Relaxed structures from a DFT study of Ru substituting for Ti at the (011) twin boundary in C54 TiSi2

They can include metastable forms and reference structures, such as a clean host or a free molecule. Learned potentials proposed many of the starting structures, and made any amorphous part.

A slab (128 Si and 64 Ti atoms), relaxed in r2SCAN with the first 40 atoms held:
192
Lattice="9.5577 5.9227 0 -9.5577 5.9227 0 0 0 36.36" pbc="T T F"
Si 0.636 0.672 14.702
Si -5.349 3.63 14.705
Si -0.57 3.63 14.705
Si 4.209 3.63 14.705
Si -4.143 6.595 14.702
Si 0.636 6.595 14.702
Si 5.415 6.595 14.702
Si -0.57 9.553 14.705
Si -2.964 2.669 15.547
Si 1.815 2.669 15.547
Si -6.527 5.633 15.548
Si -1.748 5.633 15.548
Si 3.031 5.633 15.548
Si 7.81 5.633 15.548
Si -2.964 8.592 15.547
Si 1.815 8.592 15.547
Ti -0.604 1.732 16.701
Ti -4.108 4.691 16.7
Ti 0.671 4.692 16.7
Ti 5.45 4.691 16.7
Ti -5.383 7.656 16.701
Ti -0.604 7.655 16.701
Ti 4.175 7.655 16.701
Ti 0.671 10.614 16.7
Si -2.963 2.673 17.856
Si 1.816 2.673 17.856
Si -6.526 5.635 17.856
Si -1.747 5.635 17.856
Si 3.032 5.635 17.856
Si 7.811 5.635 17.856
Si -2.963 8.596 17.856
Si 1.816 8.596 17.856
Si 0.637 0.671 18.694
Si -5.348 3.632 18.695
Si -0.569 3.632 18.695
Si 4.21 3.632 18.695
Si -4.142 6.594 18.694
Si 0.637 6.594 18.694
Si 5.416 6.594 18.694
Si -0.569 9.555 18.695
Si 0.495 2.371 6.829
Si -5.197 5.348 6.822
Si 4.354 5.346 6.824
Si 0.488 8.314 6.823
Si -0.534 4.966 6.903
Si -4.181 7.912 6.901
Si 5.382 7.914 6.9
Si -0.535 10.861 6.901
Ti -1.757 1.362 7.737
Ti -2.955 4.33 7.736
Ti 6.599 4.327 7.742
Ti -1.758 7.293 7.738
Ti 1.856 4.357 7.772
Ti -6.574 7.316 7.774
Ti 2.985 7.322 7.771
Ti 1.861 10.281 7.775
Si 0.624 0.474 8.624
Si -5.339 3.44 8.628
Si 4.214 3.438 8.629
Si 0.623 6.4 8.627
Si -0.581 3.39 8.755
Si -4.135 6.35 8.764
Si 5.42 6.35 8.76
Si -0.58 9.309 8.769
Si -2.955 2.43 9.727
Si 1.813 2.441 9.75
Si -1.759 5.392 9.73
Si 7.797 5.39 9.732
Si -2.957 8.353 9.732
Si -6.529 5.402 9.753
Si 3.026 5.402 9.75
Si 1.814 8.362 9.752
Ti -0.559 1.48 10.708
Ti -4.155 4.442 10.708
Ti 5.401 4.443 10.708
Ti 0.63 4.472 10.722
Ti -5.345 7.432 10.725
Ti -0.558 7.402 10.71
Ti 4.213 7.431 10.723
Ti 0.632 10.396 10.724
Si -1.761 3.509 11.685
Si 3.012 3.532 11.681
Si -7.728 6.494 11.682
Si -2.954 6.471 11.687
Si 1.829 6.494 11.682
Si 6.604 6.471 11.686
Si -1.761 9.431 11.687
Si 3.014 9.454 11.682
Si 0.622 2.522 12.715
Si -5.334 5.48 12.718
Si -0.56 5.475 12.722
Si 4.223 5.48 12.718
Si -4.152 8.439 12.72
Si 0.622 8.444 12.716
Si 5.406 8.439 12.719
Si -0.56 11.399 12.722
Ti -1.745 1.589 13.67
Ti -2.967 4.55 13.672
Ti 6.591 4.55 13.672
Ti 1.811 4.554 13.672
Ti -6.523 7.516 13.67
Ti -1.744 7.512 13.671
Ti 3.035 7.516 13.67
Ti 1.811 10.477 13.672
Ti -1.745 1.596 19.73
Ti -2.967 4.557 19.727
Ti 1.812 4.557 19.727
Ti 6.591 4.557 19.727
Ti -6.523 7.519 19.73
Ti -1.745 7.518 19.73
Ti 3.034 7.518 19.73
Ti 1.812 10.479 19.727
Si 0.623 2.53 20.684
Si -5.335 5.488 20.681
Si -0.556 5.488 20.682
Si 4.223 5.488 20.681
Si -4.155 8.453 20.684
Si 0.623 8.453 20.684
Si 5.402 8.453 20.684
Si -0.556 11.411 20.682
Si -1.757 3.542 21.725
Si 3.022 3.542 21.725
Si -7.738 6.497 21.721
Si -2.959 6.497 21.721
Si 1.82 6.497 21.721
Si 6.599 6.497 21.721
Si -1.757 9.464 21.725
Si 3.022 9.464 21.725
Ti -0.563 1.499 22.678
Ti -4.154 4.461 22.681
Ti 0.625 4.461 22.681
Ti 5.404 4.461 22.681
Ti -5.342 7.421 22.678
Ti -0.563 7.421 22.678
Ti 4.216 7.421 22.678
Ti 0.625 10.383 22.681
Si -2.955 2.423 23.635
Si 1.824 2.423 23.635
Si -6.539 5.383 23.639
Si -1.761 5.383 23.639
Si 3.018 5.383 23.639
Si 7.797 5.383 23.639
Si -2.955 8.346 23.635
Si 1.824 8.346 23.635
Si 0.632 0.457 24.668
Si -5.337 3.438 24.684
Si -0.558 3.438 24.684
Si 4.221 3.438 24.684
Si -4.147 6.38 24.668
Si 0.632 6.38 24.668
Si 5.411 6.38 24.668
Si -0.558 9.361 24.684
Ti -1.744 1.41 25.631
Ti -6.523 7.333 25.631
Ti -1.744 7.333 25.631
Ti 3.035 7.333 25.631
Ti -2.957 4.34 25.654
Ti 1.822 4.34 25.655
Ti 6.601 4.34 25.654
Ti 1.822 10.263 25.655
Si 0.663 2.295 26.634
Si -5.356 5.306 26.633
Si -0.578 5.306 26.633
Si 4.201 5.306 26.633
Si -4.115 8.218 26.634
Si 0.663 8.218 26.634
Si 5.442 8.218 26.633
Si -0.578 11.229 26.633
Si -7.725 6.26 27.54
Si -2.946 6.26 27.54
Si 1.833 6.26 27.54
Si 6.612 6.26 27.54
Si -1.723 3.276 27.624
Si 3.056 3.276 27.624
Si -1.723 9.199 27.624
Si 3.056 9.199 27.624
Ti -0.565 1.226 28.611
Ti -4.16 4.275 28.557
Ti 0.619 4.275 28.557
Ti 5.398 4.275 28.557
Ti -5.344 7.149 28.611
Ti -0.565 7.149 28.611
Ti 4.214 7.149 28.611
Ti 0.619 10.198 28.558
Si -3.043 2.279 29.452
Si 1.736 2.279 29.452
Si -3.043 8.202 29.453
Si 1.736 8.201 29.452
Si -7.386 5.94 29.86
Si -2.607 5.941 29.86
Si 2.172 5.94 29.86
Si 6.951 5.94 29.86

A slab (1 Ru, 128 Si and 63 Ti atoms), relaxed in r2SCAN with the first 40 atoms held:
192
Lattice="9.5577 5.9227 0 -9.5577 5.9227 0 0 0 36.36" pbc="T T F"
Si 0.636 0.672 14.702
Si -5.349 3.63 14.705
Si -0.57 3.63 14.705
Si 4.209 3.63 14.705
Si -4.143 6.595 14.702
Si 0.636 6.595 14.702
Si 5.415 6.595 14.702
Si -0.57 9.553 14.705
Si -2.964 2.669 15.547
Si 1.815 2.669 15.547
Si -6.527 5.633 15.548
Si -1.748 5.633 15.548
Si 3.031 5.633 15.548
Si 7.81 5.633 15.548
Si -2.964 8.592 15.547
Si 1.815 8.592 15.547
Ti -0.604 1.732 16.701
Ti -4.108 4.691 16.7
Ti 0.671 4.692 16.7
Ti 5.45 4.691 16.7
Ti -5.383 7.656 16.701
Ti -0.604 7.655 16.701
Ti 4.175 7.655 16.701
Ti 0.671 10.614 16.7
Si -2.963 2.673 17.856
Si 1.816 2.673 17.856
Si -6.526 5.635 17.856
Si -1.747 5.635 17.856
Si 3.032 5.635 17.856
Si 7.811 5.635 17.856
Si -2.963 8.596 17.856
Si 1.816 8.596 17.856
Si 0.637 0.671 18.694
Si -5.348 3.632 18.695
Si -0.569 3.632 18.695
Si 4.21 3.632 18.695
Si -4.142 6.594 18.694
Si 0.637 6.594 18.694
Si 5.416 6.594 18.694
Si -0.569 9.555 18.695
Si -0.214 3.077 6.499
Si 4.565 3.077 6.499
Si -0.213 9 6.498
Si 4.564 9.001 6.499
Si -5.43 5.34 6.906
Si -0.651 5.339 6.906
Si 4.128 5.34 6.906
Si -0.651 11.262 6.906
Ti -2.95 4.286 7.747
Ti 1.828 4.285 7.747
Ti 6.607 4.285 7.746
Ti 1.828 10.208 7.747
Ti -1.767 1.413 7.801
Ti -6.547 7.336 7.801
Ti -1.768 7.336 7.801
Ti 3.011 7.336 7.801
Si -8.89 6.334 8.734
Si -4.11 6.335 8.734
Si 0.668 6.335 8.734
Si 5.447 6.335 8.734
Si -5.333 3.396 8.818
Si -0.554 3.396 8.818
Si 4.225 3.396 8.818
Si -0.554 9.319 8.818
Si -2.967 2.44 9.727
Si 1.812 2.44 9.728
Si -6.502 5.354 9.726
Si -1.723 5.354 9.726
Si 3.056 5.354 9.726
Si 7.834 5.354 9.726
Si -2.967 8.363 9.727
Si 1.812 8.363 9.727
Ti -0.564 1.477 10.704
Ti -4.131 4.471 10.729
Ti 0.648 4.471 10.729
Ti 5.426 4.471 10.728
Ti -5.343 7.4 10.704
Ti -0.564 7.4 10.703
Ti 4.215 7.4 10.704
Ti 0.648 10.394 10.728
Si -1.753 3.527 11.686
Si 3.026 3.527 11.686
Si -7.726 6.507 11.668
Si -2.947 6.507 11.668
Si 1.831 6.507 11.669
Si 6.61 6.507 11.668
Si -1.753 9.45 11.686
Si 3.026 9.45 11.686
Si 0.622 2.517 12.719
Si -5.333 5.48 12.723
Si -0.554 5.48 12.723
Si 4.225 5.481 12.723
Si -4.157 8.44 12.719
Si 0.621 8.44 12.719
Si 5.401 8.44 12.719
Si -0.555 11.402 12.724
Ti -1.749 1.593 13.671
Ti -2.965 4.554 13.672
Ti 1.814 4.553 13.673
Ti 6.593 4.554 13.672
Ti -6.528 7.516 13.67
Ti -1.749 7.515 13.671
Ti 3.03 7.516 13.671
Ti 1.814 10.476 13.673
Ti -1.744 1.596 19.732
Ti -2.966 4.555 19.731
Ti 1.813 4.556 19.729
Ti 6.591 4.558 19.727
Ti -6.522 7.518 19.73
Ti -1.744 7.518 19.729
Ti 3.034 7.52 19.733
Ti 1.811 10.48 19.729
Si 0.623 2.526 20.68
Si -5.334 5.488 20.67
Si -0.554 5.485 20.681
Si 4.226 5.488 20.679
Si -4.157 8.457 20.674
Si 0.621 8.451 20.683
Si 5.401 8.453 20.688
Si -0.56 11.409 20.684
Si -1.753 3.546 21.732
Si 3.024 3.541 21.732
Si -7.739 6.513 21.727
Si -2.96 6.501 21.713
Si 1.812 6.504 21.72
Si 6.599 6.496 21.729
Si -1.76 9.465 21.723
Si 3.022 9.456 21.718
Ti -0.554 1.496 22.687
Ti -4.161 4.472 22.678
Ti 0.63 4.464 22.688
Ti 5.398 4.456 22.686
Ti -5.343 7.416 22.66
Ti -0.568 7.423 22.677
Ti 4.212 7.416 22.685
Ti 0.63 10.375 22.681
Si -2.966 2.428 23.631
Si 1.809 2.376 23.619
Si -6.539 5.362 23.605
Si -1.77 5.394 23.634
Si 3.008 5.371 23.63
Si 7.792 5.369 23.628
Si -2.957 8.347 23.633
Si 1.819 8.333 23.631
Si 0.572 0.409 24.648
Si -0.58 3.445 24.645
Si -4.132 6.391 24.639
Si -5.344 3.443 24.691
Si 4.237 3.445 24.735
Si 0.608 6.389 24.678
Si 5.411 6.384 24.674
Si -0.562 9.341 24.681
Ti -1.753 1.427 25.627
Ti 6.593 4.319 25.642
Ti -1.758 7.328 25.65
Ti 3.02 7.337 25.631
Ru -6.495 7.37 25.586
Ti 1.821 10.273 25.636
Ti -2.968 4.371 25.659
Ti 1.812 4.37 25.652
Si 0.582 2.339 26.553
Si -5.355 5.312 26.554
Si 4.184 5.291 26.605
Si 5.419 8.25 26.645
Si -0.619 11.218 26.608
Si -0.553 5.325 26.711
Si -4.069 8.235 26.7
Si 0.637 8.247 26.657
Si -7.745 6.34 27.408
Si 3.121 3.223 27.52
Si -2.945 6.236 27.545
Si 1.812 6.263 27.531
Si 6.565 6.258 27.514
Si 3.029 9.254 27.638
Si -1.705 3.331 27.65
Si -1.73 9.22 27.655
Ti -0.606 1.235 28.501
Ti 0.83 4.105 28.489
Ti 5.361 4.27 28.542
Ti 0.67 10.285 28.542
Ti -4.23 4.297 28.592
Ti 4.167 7.162 28.607
Ti -5.308 7.104 28.694
Ti -0.549 7.204 28.664
Si -3.032 2.25 29.395
Si -3.037 8.279 29.542
Si 1.847 8.307 29.56
Si -6.562 4.657 29.701
Si -7.816 6.703 29.706
Si 7.015 5.893 29.801
Si -2.7 6.009 29.864
Si 1.965 6.004 29.864
